Relaxed surfaces of Y4Ir2Cl (R-3m)

Miller indices refer to the conventional cell with roughly a = 3.9 Å, c = 40.0 Å. A slab's termination, or an adsorbate's site, needn't be the most stable one. Unless it was free, the lattice is the bulk crystal's, which may come from another functional.

A (0001) slab (1 Cl, 2 Ir and 4 Y atoms), relaxed in r2SCAN+D4:
7
Lattice="4.0519 0 0 -2.026 3.5091 0 0 0 25.2136" pbc="T T F"
Y 0 0 7.673
Ir 0 2.339 9.042
Y 2.026 1.17 10.494
Cl 0 0 12.607
Y 0 2.339 14.719
Ir 2.026 1.17 16.171
Y 0 0 17.541

A (0001) slab with N added as an adsorbate (3 Cl, 6 Ir, 1 N and 12 Y atoms), relaxed in r2SCAN+D4 with the first 12 atoms held:
22
Lattice="0 7.0182 0 -6.0779 3.5091 0 0 0 25.2136" pbc="T T F"
Y 0 0 6.416
Y -2.026 3.509 6.416
Y -4.052 7.018 6.416
Ir -4.052 2.339 7.786
Ir 0 2.339 7.786
Ir -2.026 5.848 7.786
Y -2.026 1.17 9.237
Y -4.052 4.679 9.237
Y 0 4.679 9.237
Cl 0 0 11.357
Cl -2.026 3.509 11.357
Cl -4.052 7.018 11.357
Y -4.102 2.368 13.496
Y -2.026 5.79 13.496
Y -6.028 5.877 13.496
Ir -2.026 1.17 14.716
Ir -4.052 4.679 15.033
Ir 0 4.679 15.033
Y -0.155 0.09 16.463
Y -2.026 3.33 16.463
Y -3.897 7.108 16.463
N -2.026 1.17 17

A (0001) slab with N added as an adsorbate (3 Cl, 6 Ir, 1 N and 12 Y atoms), relaxed in r2SCAN+D4 with the first 12 atoms held:
22
Lattice="0 7.0182 0 -6.0779 3.5091 0 0 0 25.2136" pbc="T T F"
Y 0 0 6.416
Y -2.026 3.509 6.416
Y -4.052 7.018 6.416
Ir -4.052 2.339 7.786
Ir 0 2.339 7.786
Ir -2.026 5.848 7.786
Y -2.026 1.17 9.237
Y -4.052 4.679 9.237
Y 0 4.679 9.237
Cl 0 0 11.357
Cl -2.026 3.509 11.357
Cl -4.052 7.018 11.357
Y -2.026 5.848 13.129
Y -4.052 2.339 13.691
Y 0 2.339 13.76
Ir -3.729 4.893 14.961
Ir -0.347 4.851 14.961
Ir -2.001 7.801 14.961
Y -2.225 3.139 16.557
Y -5.658 3.522 16.557
Y -4.273 7.376 16.557
N -4.052 2.339 17.367
